Relaxed structures from a DFT study of Cl on O's site in amorphous InGaZnO4 (cooled at 270 K/ps)

They can include metastable forms and reference structures, such as a clean host or a free molecule. Learned potentials proposed many of the starting structures, and made any amorphous part.

A periodic cell (1 Cl, 24 Ga, 24 In, 95 O and 24 Zn atoms, charge +1), relaxed in r2SCAN:
168
Lattice="12.9055 0 0 0 12.9055 0 0 0 12.9055" pbc="T T T"
Zn 11.919 1.907 0.133
O 6.136 9.617 0.077
Zn 11.014 11.155 0.06
O 0.746 0.859 0.341
In 10.238 7.704 0.283
Ga 4.137 2.885 0.451
O 2.966 9.908 0.534
Zn 1.364 11.437 0.685
In 3.659 6.338 0.824
In 0.438 6.93 0.834
O 12.636 10.539 0.831
O 10.662 5.706 0.998
O 5.484 12.409 0.959
O 8.036 4.066 1.147
O 1.227 5.009 1.163
O 9.249 11.279 1.151
O 8.505 8.559 1.26
In 9.577 0.48 1.579
O 5.599 2.734 1.65
O 10.665 2.452 1.667
Zn 9.821 4.191 1.793
O 11.741 7.935 1.852
In 6.537 8.62 1.947
Ga 1.537 1.233 1.957
O 3.092 2.308 2.004
O 4.62 7.833 2.066
O 1.94 7.671 2.183
Ga 3.172 9.059 2.168
O 2.016 12.398 2.256
Ga 6.917 3.706 2.475
Zn 12.294 9.693 2.515
O 3.807 5.235 2.605
Zn 6.455 11.981 2.622
Zn 9.071 9.983 2.672
O 8.013 0.23 2.939
In 2.046 4.144 2.896
O 11.221 0.197 2.994
O 0.657 2.513 2.95
Zn 10.742 6.659 3.026
O 7.114 10.237 3.222
In 4.794 1.795 3.301
O 6.538 5.164 3.535
In 11.623 2.215 3.588
O 9.486 5.124 3.578
O 3.723 9.985 3.61
O 10.718 10.205 3.784
O 4.965 12.72 3.844
In 4.722 6.517 3.936
O 0.728 9.43 3.911
O 6.963 2.572 4.032
O 6.561 7.628 3.964
O 9.262 7.719 3.983
In 2.971 11.836 3.961
Ga 8.011 6.298 4.125
In 1.312 7.405 4.156
Ga 11.001 11.949 4.362
Ga 8.164 1.132 4.512
O 12.117 7.131 4.507
O 9.706 2.216 4.565
O 1.626 5.346 4.561
O 4.282 3.067 4.809
O 2.422 0.682 4.944
O 3.233 7.745 5.122
O 11.731 4.173 5.158
In 6.834 9.26 5.232
O 12.702 11.92 5.197
In 10.414 8.649 5.445
In 6.111 4.001 5.469
In 9.591 4.087 5.486
Ga 0.466 10.226 5.523
O 9.783 12.701 5.528
O 12.647 1.831 5.623
Ga 3.571 9.468 5.741
Zn 5.432 12.298 5.71
Ga 0.856 0.372 5.815
O 7.93 5.382 5.834
Ga 11.975 5.906 5.828
O 7.148 0.343 5.91
O 4.79 5.61 5.891
O 8.672 9.849 5.918
O 5.186 10.399 5.909
O 2.222 10.737 5.878
Zn 3.355 2.013 6.091
Zn 2.783 5.188 6.12
Ga 0.29 3.496 6.393
Zn 10.631 1.374 6.457
O 12.086 9.391 6.54
O 10.491 6.649 6.703
O 2.216 3.377 6.893
In 8.579 11.67 6.887
O 0.337 5.299 6.998
O 6.568 7.976 6.959
O 4.566 0.618 7.157
O 9.77 2.927 7.199
O 6.505 2.981 7.194
Zn 8.397 6.322 7.461
O 1.542 0.512 7.599
In 4.839 6.983 7.554
O 11.67 0.381 7.745
Ga 6.434 1.199 7.692
O 3.56 8.784 7.756
O 3.036 6.045 7.956
O 12.601 3.125 8.184
Zn 11.495 9.907 8.314
Ga 3.233 0.151 8.371
Ga 0.114 1.389 8.39
O 9.805 10.913 8.37
O 7.426 12.639 8.351
Zn 11.072 6.895 8.553
Zn 2.019 7.621 8.601
O 8.706 7.783 8.631
Zn 2.912 4.236 8.754
Ga 7.066 8.571 8.765
O 8.263 4.864 8.884
Ga 0.133 4.985 8.929
O 6.163 10.292 8.853
O 3.127 11.326 8.943
Zn 6.604 3.719 9.049
O 0.323 6.872 8.99
Ga 4.342 9.918 9.028
In 10.012 3.346 9.182
In 10.686 12.428 9.387
O 6.218 1.764 9.49
O 11.246 5.101 9.536
O 5.69 7.466 9.485
O 11.2 8.492 9.553
O 12.372 11.163 9.603
O 4.563 3.953 9.705
O 3.149 1.158 9.906
O 9.921 1.356 9.884
Ga 6.98 11.711 9.877
O 1.489 4.412 10.026
In 1.395 11.011 10.123
O 1.571 8.965 10.24
Ga 4.642 2.166 10.335
Zn 9.468 8.447 10.389
Cl 0.043 1.052 10.568
Zn 12.779 7.98 10.56
Ga 8.339 5.366 10.688
O 7.498 8.97 10.785
O 4.318 9.49 10.89
O 8.453 11.752 10.997
O 9.423 3.854 11.243
O 6.819 4.452 11.16
Zn 5.048 5.224 11.229
O 5.722 12.223 11.166
Ga 5.825 8.312 11.325
O 9.362 6.662 11.426
Zn 9.195 0.653 11.49
Ga 2.011 0.858 11.731
In 11.088 5.086 11.84
Zn 2.747 8.601 11.771
O 2.342 11.943 11.811
O 12.119 6.984 12.044
O 5.206 1.987 12.082
O 12.439 3.562 12.15
In 1.545 4.246 12.1
O 10.165 9.498 12.059
O 2.654 2.447 12.183
O 5.15 6.895 12.224
Zn 7.777 3.204 12.371
O 2.133 6.954 12.407
Ga 6.25 0.537 12.538
In 8.203 10.202 12.497
In 4.545 11.018 12.514
O 3.808 4.563 12.643
O 10.747 0.265 12.679
O 7.915 1.272 12.798

A periodic cell (1 Cl, 24 Ga, 24 In, 95 O and 24 Zn atoms, charge +1), relaxed in HSE06:
168
Lattice="12.9055 0 0 0 12.9055 0 0 0 12.9055" pbc="T T T"
Zn 11.895 1.898 0.128
O 6.143 9.593 0.088
Zn 11.001 11.124 0.073
O 0.734 0.863 0.336
In 10.228 7.675 0.292
Ga 4.133 2.88 0.463
O 2.983 9.933 0.551
Zn 1.341 11.456 0.692
In 3.69 6.337 0.811
In 0.452 6.938 0.831
O 12.627 10.532 0.852
O 5.514 12.385 0.941
O 10.638 5.689 0.971
O 1.207 5.011 1.136
O 9.231 11.265 1.142
O 8.019 4.037 1.156
O 8.502 8.533 1.28
In 9.571 0.461 1.563
O 10.644 2.435 1.664
O 5.577 2.735 1.679
Zn 9.803 4.189 1.792
O 11.736 7.904 1.848
Ga 1.529 1.255 1.945
O 3.077 2.331 2.019
In 6.541 8.615 1.958
O 4.622 7.839 2.068
O 1.916 7.69 2.202
Ga 3.168 9.051 2.168
O 2.009 12.426 2.252
Ga 6.905 3.702 2.487
Zn 12.288 9.662 2.528
O 3.785 5.259 2.599
Zn 6.462 11.989 2.624
Zn 9.059 9.987 2.667
O 8.026 0.237 2.938
O 0.63 2.537 2.911
In 2.017 4.172 2.865
O 11.199 0.183 2.992
Zn 10.742 6.664 3.056
O 7.103 10.229 3.224
In 4.77 1.809 3.319
O 6.536 5.161 3.549
In 11.618 2.184 3.557
O 9.482 5.126 3.578
O 3.677 10.001 3.609
O 10.701 10.209 3.793
O 4.952 12.736 3.836
In 4.729 6.51 3.931
O 0.709 9.415 3.936
In 2.959 11.859 3.946
O 6.98 2.584 4.044
O 6.562 7.624 3.966
O 9.263 7.708 4.031
Ga 8.011 6.291 4.142
In 1.31 7.401 4.165
Ga 10.995 11.947 4.37
Ga 8.169 1.142 4.506
O 1.63 5.343 4.546
O 12.125 7.135 4.521
O 9.723 2.213 4.565
O 4.313 3.049 4.846
O 2.406 0.684 4.932
O 3.24 7.747 5.106
O 11.717 4.21 5.184
In 6.838 9.253 5.237
O 12.704 11.934 5.187
In 6.12 3.998 5.485
In 9.598 4.076 5.476
In 10.397 8.676 5.461
Ga 0.458 10.239 5.527
O 12.668 1.872 5.579
O 9.805 12.708 5.552
Ga 3.565 9.485 5.678
Zn 5.442 12.298 5.7
Ga 0.841 0.392 5.814
O 7.95 5.366 5.84
O 7.164 0.339 5.903
O 4.801 5.613 5.881
Ga 11.957 5.934 5.851
O 8.655 9.868 5.937
O 5.186 10.394 5.872
O 2.216 10.741 5.865
Zn 3.331 2.005 6.096
Zn 2.797 5.176 6.106
Zn 10.67 1.401 6.437
Ga 0.291 3.537 6.369
O 12.063 9.421 6.538
O 10.493 6.69 6.729
O 2.209 3.393 6.881
In 8.579 11.691 6.891
O 0.339 5.333 6.997
O 6.546 7.987 6.954
O 4.577 0.611 7.158
O 9.801 2.94 7.201
O 6.52 2.973 7.199
Zn 8.437 6.303 7.475
In 4.82 7.008 7.525
O 1.602 0.555 7.574
O 11.784 0.443 7.695
Ga 6.425 1.194 7.693
O 3.541 8.784 7.759
O 3.044 6.049 7.942
O 12.637 3.159 8.169
Zn 11.477 9.917 8.326
O 7.378 12.609 8.339
Ga 3.261 0.14 8.38
Ga 0.21 1.452 8.381
O 9.84 11.002 8.362
Zn 11.107 6.896 8.572
Zn 2.019 7.621 8.599
O 8.684 7.79 8.629
Zn 2.926 4.267 8.77
Ga 7.043 8.553 8.765
O 8.283 4.848 8.892
Ga 0.144 4.989 8.928
O 6.144 10.268 8.869
O 3.134 11.32 8.947
O 0.324 6.876 9.005
Ga 4.33 9.893 9.038
Zn 6.61 3.703 9.058
In 10.02 3.343 9.182
In 10.8 12.499 9.304
O 6.213 1.753 9.49
O 11.259 5.088 9.538
O 5.655 7.465 9.468
O 11.193 8.504 9.561
O 12.412 11.193 9.567
O 4.567 3.933 9.716
O 3.155 1.15 9.909
O 9.932 1.341 9.866
Ga 6.936 11.698 9.876
O 1.496 4.431 10.039
In 1.41 11.011 10.114
Ga 4.646 2.152 10.345
O 1.56 8.978 10.261
Zn 9.453 8.419 10.392
Cl 0.055 1.093 10.549
Zn 12.77 7.987 10.571
Ga 8.359 5.341 10.692
O 7.482 8.93 10.794
O 4.319 9.478 10.903
O 8.361 11.714 11.034
O 9.447 3.841 11.238
O 6.84 4.43 11.153
Zn 5.066 5.188 11.249
O 5.664 12.225 11.151
Ga 5.813 8.285 11.316
O 9.371 6.641 11.423
Zn 9.192 0.569 11.456
Ga 2.001 0.849 11.735
In 11.101 5.081 11.841
Zn 2.729 8.643 11.796
O 2.297 11.939 11.802
O 5.194 1.975 12.096
O 12.435 3.554 12.147
In 1.534 4.212 12.103
O 12.133 6.97 12.055
O 10.145 9.461 12.079
O 2.647 2.431 12.202
O 5.183 6.865 12.232
Zn 7.803 3.182 12.372
Ga 6.248 0.52 12.514
O 2.163 6.992 12.451
In 8.192 10.164 12.5
In 4.577 10.993 12.528
O 10.732 0.242 12.673
O 3.798 4.552 12.651
O 7.914 1.249 12.754

A periodic cell (1 Cl, 24 Ga, 24 In, 95 O and 24 Zn atoms, charge -1), relaxed in r2SCAN:
168
Lattice="12.9055 0 0 0 12.9055 0 0 0 12.9055" pbc="T T T"
O 6.103 9.634 0.061
Zn 11.056 11.152 0.148
Zn 11.952 1.913 0.167
O 0.773 0.963 0.36
Ga 4.14 2.887 0.436
In 10.236 7.72 0.367
O 2.919 9.836 0.447
Zn 1.446 11.43 0.66
In 3.697 6.353 0.79
In 0.482 7.008 0.85
O 12.693 10.543 0.885
O 5.59 12.422 0.922
O 10.589 5.71 1.049
O 8.05 3.987 1.144
O 9.251 11.347 1.089
O 1.194 5.049 1.162
O 8.463 8.621 1.246
In 9.62 0.521 1.603
O 10.688 2.476 1.717
O 5.545 2.766 1.676
Zn 9.788 4.172 1.88
O 11.759 7.937 1.912
Ga 1.491 1.242 2.022
O 3.05 2.335 1.997
O 4.62 7.805 2.044
In 6.478 8.726 1.983
Ga 3.196 9.074 2.094
O 1.87 7.795 2.271
O 1.864 12.395 2.349
Ga 6.882 3.73 2.451
O 3.757 5.3 2.627
Zn 12.4 9.709 2.575
Zn 9.012 10.143 2.603
Zn 6.444 12.052 2.63
In 2.015 4.195 2.902
O 8.053 0.284 2.954
O 0.631 2.58 2.979
Zn 10.775 6.562 3.034
O 11.251 0.266 3.089
O 4.038 10.208 3.16
O 7.132 10.308 3.235
In 4.696 1.871 3.337
O 6.508 5.222 3.467
O 10.691 10.326 3.622
In 11.602 2.288 3.682
O 9.493 5.08 3.663
In 4.673 6.622 3.944
O 9.23 7.675 3.856
In 3.056 11.819 3.904
O 5.016 12.821 3.855
O 6.909 2.63 4.02
O 6.548 7.674 3.983
Ga 7.988 6.275 4.1
O 0.559 9.401 4.178
In 1.304 7.476 4.258
Ga 11.102 11.967 4.433
Ga 8.133 1.242 4.499
O 1.627 5.42 4.586
O 12.041 7.091 4.575
O 9.672 2.282 4.699
O 2.486 0.769 4.852
O 4.228 3.156 4.851
O 3.272 7.964 5.067
In 10.357 8.787 5.095
O 11.746 4.104 5.182
In 6.786 9.291 5.265
O 12.764 11.849 5.305
In 6.078 4.08 5.436
O 12.715 1.792 5.643
O 9.878 12.693 5.601
Ga 0.961 0.327 5.745
In 9.589 4.15 5.712
O 2.35 10.911 5.689
Zn 5.441 12.36 5.716
O 7.863 5.41 5.815
O 7.179 0.406 5.897
O 4.765 5.692 5.894
Ga 11.951 5.848 5.872
O 8.62 9.925 5.903
Ga 0.436 10.13 5.869
O 5.186 10.466 5.881
Ga 3.531 9.558 6.042
Zn 3.359 2.01 6.133
Zn 2.798 5.168 6.119
Ga 0.316 3.453 6.406
Zn 10.664 1.349 6.526
O 11.529 9.61 6.477
O 10.404 6.199 6.85
O 2.225 3.391 6.928
In 8.541 11.772 6.878
O 0.331 5.243 7.03
O 6.626 7.938 7
O 6.489 3.029 7.135
O 4.587 0.644 7.181
O 9.765 2.853 7.355
Zn 8.307 6.498 7.416
O 1.103 9.315 7.396
O 1.672 0.533 7.536
In 4.855 6.981 7.633
O 11.842 0.331 7.702
Ga 6.418 1.27 7.695
O 3.776 8.827 7.782
O 2.966 6.133 7.916
Zn 10.377 9.372 8.014
O 12.606 3.052 8.225
Zn 1.761 7.697 8.317
O 7.316 12.669 8.327
Ga 3.285 0.105 8.434
Ga 0.265 1.346 8.387
O 8.818 8.096 8.482
O 9.592 11.039 8.515
Zn 11.123 6.736 8.608
Zn 2.938 4.345 8.778
O 8.034 5.157 8.839
Ga 7.068 8.618 8.819
O 6.162 10.3 8.915
O 3.022 11.284 8.914
Zn 6.605 3.827 8.96
Ga 0.146 4.886 8.975
O 0.237 6.746 9.057
Ga 4.316 9.987 9.123
In 0.83 10.588 9.079
In 10.311 3.049 9.316
In 11.155 12.095 9.284
O 6.292 1.895 9.475
O 5.76 7.426 9.52
O 11.182 8.453 9.526
O 11.271 4.954 9.626
O 4.595 4.022 9.688
O 10.212 1.031 9.863
O 3.243 1.187 9.899
Ga 6.97 11.746 9.87
O 1.519 4.346 10.052
O 1.463 8.955 10.193
Ga 4.704 2.221 10.333
Zn 9.491 8.354 10.482
Cl 0.201 0.992 10.569
Ga 8.346 5.301 10.637
Zn 12.762 7.923 10.582
O 7.535 8.867 10.814
O 4.322 9.467 10.911
O 8.337 11.713 11.083
O 5.667 12.284 11.093
O 9.428 3.759 11.158
O 6.855 4.423 11.222
Zn 5.11 5.226 11.246
Zn 9.326 0.472 11.441
O 9.388 6.574 11.436
Ga 5.811 8.314 11.363
Zn 2.606 8.733 11.71
Ga 2.127 0.849 11.796
In 11.05 5.078 11.887
O 5.269 2.021 12.083
O 2.699 2.494 12.14
O 12.415 3.564 12.147
In 1.533 4.237 12.13
O 12.093 6.984 12.101
O 10.188 9.479 12.092
O 2.661 12.098 12.15
Zn 7.798 3.134 12.344
O 5.231 6.864 12.262
O 2.152 7.019 12.43
Ga 6.311 0.523 12.469
In 8.186 10.176 12.503
In 4.503 11.082 12.521
O 3.824 4.58 12.645
O 10.82 0.263 12.746
O 8.001 1.226 12.701

A periodic cell (1 Cl, 24 Ga, 24 In, 95 O and 24 Zn atoms, charge -1), relaxed in HSE06:
168
Lattice="12.9055 0 0 0 12.9055 0 0 0 12.9055" pbc="T T T"
O 6.115 9.634 0.05
Zn 11.946 1.908 0.178
Zn 11.059 11.133 0.158
O 0.782 0.978 0.363
Ga 4.139 2.898 0.444
In 10.236 7.702 0.359
O 2.947 9.868 0.472
Zn 1.455 11.449 0.682
In 3.722 6.367 0.772
In 0.493 7.016 0.841
O 12.702 10.552 0.904
O 5.602 12.412 0.908
O 10.568 5.703 1.03
O 1.179 5.053 1.135
O 9.245 11.34 1.077
O 8.046 3.955 1.161
O 8.465 8.604 1.239
In 9.641 0.504 1.619
O 10.685 2.466 1.739
O 5.529 2.765 1.694
Zn 9.782 4.17 1.885
O 11.756 7.921 1.893
Ga 1.489 1.269 2.023
O 3.041 2.364 2.011
O 4.625 7.82 2.037
In 6.49 8.709 1.957
Ga 3.191 9.073 2.103
O 1.846 7.818 2.277
O 1.869 12.43 2.358
Ga 6.874 3.719 2.459
O 3.735 5.333 2.614
Zn 12.398 9.686 2.581
Zn 9 10.143 2.587
Zn 6.448 12.064 2.624
In 1.995 4.223 2.876
O 8.069 0.286 2.956
O 0.619 2.604 2.969
Zn 10.775 6.563 3.04
O 11.249 0.269 3.112
O 7.112 10.294 3.204
In 4.678 1.876 3.343
O 3.954 10.174 3.251
O 6.507 5.212 3.473
O 10.679 10.335 3.622
In 11.603 2.287 3.691
O 9.496 5.078 3.668
O 4.993 12.828 3.842
In 4.68 6.618 3.935
O 9.23 7.663 3.879
In 3.025 11.834 3.915
O 6.911 2.628 4.023
O 6.552 7.664 3.964
Ga 7.991 6.259 4.104
O 0.541 9.38 4.202
In 1.304 7.469 4.252
Ga 11.103 11.966 4.448
Ga 8.132 1.249 4.498
O 1.631 5.419 4.571
O 12.053 7.067 4.565
O 9.672 2.281 4.715
O 2.466 0.759 4.876
O 4.251 3.135 4.871
O 3.273 7.935 5.067
In 10.331 8.811 5.087
O 11.74 4.096 5.192
In 6.784 9.283 5.237
O 12.758 11.841 5.326
In 6.082 4.072 5.441
O 12.722 1.803 5.638
O 9.895 12.691 5.624
In 9.595 4.144 5.724
O 2.341 10.898 5.692
Zn 5.442 12.363 5.702
Ga 0.942 0.326 5.774
O 7.87 5.39 5.811
O 7.186 0.394 5.888
O 4.774 5.689 5.881
Ga 11.942 5.841 5.866
O 8.596 9.947 5.875
Ga 0.429 10.119 5.882
O 5.204 10.463 5.857
Ga 3.55 9.562 5.979
Zn 3.343 2.005 6.141
Zn 2.805 5.163 6.106
Ga 0.318 3.458 6.415
Zn 10.678 1.36 6.53
O 11.517 9.572 6.47
O 2.222 3.404 6.924
O 10.401 6.179 6.851
In 8.542 11.774 6.87
O 0.317 5.245 7.03
O 6.615 7.943 6.975
O 6.503 3.014 7.125
O 4.592 0.634 7.19
O 9.794 2.867 7.376
Zn 8.302 6.497 7.412
O 1.067 9.336 7.43
O 1.692 0.552 7.547
In 4.837 7.016 7.594
O 11.883 0.359 7.698
Ga 6.414 1.261 7.693
O 3.769 8.854 7.743
O 2.97 6.15 7.899
Zn 10.377 9.374 8.023
O 12.635 3.056 8.24
Zn 1.742 7.705 8.298
O 7.32 12.664 8.32
Ga 3.295 0.103 8.447
Ga 0.298 1.36 8.411
O 8.795 8.113 8.462
O 9.628 11.066 8.482
Zn 11.127 6.712 8.605
Zn 2.95 4.39 8.798
O 7.997 5.179 8.844
Ga 7.051 8.623 8.798
Zn 6.6 3.82 8.947
O 6.152 10.304 8.911
O 3.019 11.288 8.931
Ga 0.154 4.891 8.978
O 0.239 6.746 9.056
Ga 4.309 9.981 9.108
In 0.838 10.604 9.097
In 11.191 12.101 9.246
In 10.349 3.026 9.328
O 6.285 1.892 9.467
O 5.722 7.463 9.486
O 11.157 8.424 9.522
O 11.287 4.936 9.631
O 4.601 4.017 9.695
O 10.259 1.016 9.878
O 3.254 1.185 9.912
Ga 6.969 11.744 9.863
O 1.526 4.376 10.067
O 1.43 8.988 10.229
Ga 4.712 2.222 10.337
Zn 9.468 8.332 10.475
Cl 0.22 0.979 10.581
Ga 8.355 5.282 10.629
Zn 12.742 7.926 10.575
O 7.524 8.857 10.802
O 4.319 9.478 10.905
O 9.443 3.753 11.139
O 8.338 11.685 11.068
O 5.677 12.285 11.09
O 6.873 4.412 11.232
Zn 5.132 5.207 11.266
Ga 5.801 8.318 11.34
Zn 9.337 0.437 11.44
O 9.391 6.556 11.426
Zn 2.599 8.778 11.724
Ga 2.144 0.852 11.802
In 11.053 5.079 11.884
O 5.253 2.015 12.091
O 12.402 3.56 12.145
In 1.513 4.207 12.132
O 12.103 6.968 12.104
O 10.18 9.455 12.099
O 2.696 2.499 12.158
O 2.679 12.11 12.168
Zn 7.825 3.127 12.348
O 5.25 6.868 12.251
Ga 6.309 0.526 12.462
O 2.176 7.069 12.466
In 8.189 10.16 12.49
In 4.518 11.087 12.511
O 7.997 1.216 12.669
O 3.827 4.586 12.653
O 10.815 0.255 12.765

A periodic cell (24 Ga, 24 In, 96 O and 24 Zn atoms), relaxed in r2SCAN:
168
Lattice="12.9055 0 0 0 12.9055 0 0 0 12.9055" pbc="T T T"
O 6.131 9.668 0.042
Zn 11.845 1.96 0.137
Zn 11.098 11.133 0.235
O 0.619 0.963 0.322
Ga 4.013 2.826 0.336
In 10.276 7.759 0.345
Zn 1.447 11.355 0.642
In 3.742 6.342 0.697
O 3.033 9.963 0.66
In 0.501 7.035 0.842
O 10.582 5.72 1.027
O 5.534 12.474 0.975
O 1.114 5.02 1.082
O 12.689 10.575 1.082
O 9.232 11.318 1.149
O 8.072 3.996 1.161
O 8.507 8.615 1.205
O 5.486 2.693 1.575
In 9.702 0.462 1.79
O 10.701 2.453 1.81
O 2.974 2.333 1.919
Zn 9.817 4.16 1.891
O 11.778 7.945 1.923
In 6.541 8.613 1.886
Ga 1.4 1.25 1.958
O 4.631 7.808 2.02
Ga 3.197 9.027 2.214
O 1.862 7.763 2.314
O 1.905 12.437 2.277
Ga 6.854 3.599 2.381
O 3.738 5.255 2.51
Zn 6.449 12.018 2.64
Zn 12.449 9.655 2.743
Zn 9.052 10.051 2.656
In 1.959 4.197 2.845
O 0.605 2.556 3.013
Zn 10.809 6.536 3.011
O 8.096 0.139 3.068
O 11.295 0.257 3.216
In 4.639 1.786 3.24
O 7.086 10.226 3.167
O 6.535 5.086 3.431
O 3.739 10.017 3.619
O 9.573 5.022 3.685
O 10.699 10.244 3.748
In 11.607 2.297 3.821
O 9.251 7.631 3.849
O 4.889 12.723 3.811
O 6.85 2.461 3.943
In 4.724 6.463 3.864
O 6.583 7.548 3.878
Ga 8.044 6.169 4.045
In 2.838 11.844 3.969
In 1.315 7.421 4.295
O 0.703 9.401 4.321
O 12.113 6.943 4.525
Ga 11.101 11.907 4.503
Ga 8.128 1.175 4.565
O 1.66 5.359 4.589
O 9.624 2.25 4.789
O 4.219 3.072 4.792
O 2.351 0.729 4.958
O 3.355 7.744 5.119
In 6.829 9.184 5.125
In 10.404 8.594 5.229
In 6.114 3.942 5.378
O 11.783 4.026 5.361
O 12.743 11.817 5.38
Ga 3.631 9.524 5.602
Zn 5.391 12.264 5.642
O 9.904 12.647 5.696
In 9.611 4.119 5.806
O 7.853 5.325 5.763
O 4.835 5.564 5.821
O 8.656 9.758 5.8
O 7.174 0.222 5.924
Ga 0.863 0.315 5.935
O 12.589 1.73 5.851
Ga 12 5.792 5.911
O 5.288 10.357 5.885
O 2.367 10.836 5.872
Zn 3.321 1.993 6.09
Zn 2.858 5.035 6.068
Ga 0.518 10.203 6.074
O 11.874 9.119 6.464
Zn 10.709 1.29 6.674
O 10.367 6.264 6.702
Ga 0.242 3.332 6.789
In 8.567 11.528 6.792
O 6.65 7.924 6.932
O 6.716 2.911 7.043
O 2.195 3.33 6.981
O 4.664 0.605 7.067
O 0.256 5.219 7.238
Zn 8.111 6.446 7.337
In 4.853 7.004 7.433
O 9.922 2.891 7.482
Ga 6.557 1.165 7.609
O 1.556 0.385 7.664
O 3.609 8.829 7.68
O 3.08 6.006 7.843
O 0.489 10.386 8.024
O 11.608 0.152 8.058
Zn 11.5 9.86 8.212
Ga 3.333 0.133 8.296
Zn 2.167 7.732 8.295
O 9.768 10.745 8.359
O 7.796 12.747 8.409
Zn 10.641 6.911 8.519
O 12.659 2.775 8.557
O 8.744 7.833 8.588
Ga 0.147 0.997 8.799
Zn 2.907 4.202 8.769
O 7.883 5.183 8.816
Ga 7.137 8.686 8.77
O 6.288 10.438 8.773
Zn 6.651 3.711 8.9
Ga 4.488 9.832 9.048
O 3.38 11.345 8.984
Ga 0.265 5.49 9.104
O 0.685 7.264 9.198
In 10.012 12.513 9.287
O 6.295 1.76 9.381
In 10.643 3.224 9.392
O 5.535 7.873 9.377
O 11.179 8.459 9.507
O 4.64 3.975 9.615
O 11.377 5.295 9.581
O 3.225 1.313 9.654
In 1.406 11.133 9.713
Ga 7.032 11.806 9.867
O 1.532 4.604 10.053
O 10.204 1.37 10.241
Ga 4.704 2.164 10.22
O 0.649 0.137 10.341
Zn 9.487 8.493 10.436
Ga 8.317 5.399 10.589
Zn 12.713 8.26 10.651
O 7.504 9.022 10.768
O 4.258 9.559 10.938
O 8.582 11.808 10.937
O 9.482 3.945 11.094
O 1.024 9.681 11.064
O 6.876 4.433 11.214
Zn 5.094 5.135 11.204
O 5.853 12.267 11.19
O 9.341 6.695 11.409
Ga 5.779 8.409 11.357
Ga 1.778 0.776 11.709
Zn 9.306 0.649 11.753
In 11.051 5.2 11.872
Zn 2.565 8.9 11.869
O 5.157 1.994 11.996
O 2.541 2.389 12.032
O 12.304 3.523 11.964
In 1.445 4.16 12.072
O 5.269 6.853 12.143
O 12.12 7.057 12.083
O 10.22 9.549 12.084
O 2.603 12.082 12.062
Zn 7.893 3.238 12.32
O 2.2 7.155 12.477
In 8.226 10.239 12.491
In 4.499 11.16 12.513
Ga 6.253 0.629 12.564
O 3.741 4.537 12.554
O 7.911 1.341 12.832
O 10.809 0.241 12.895
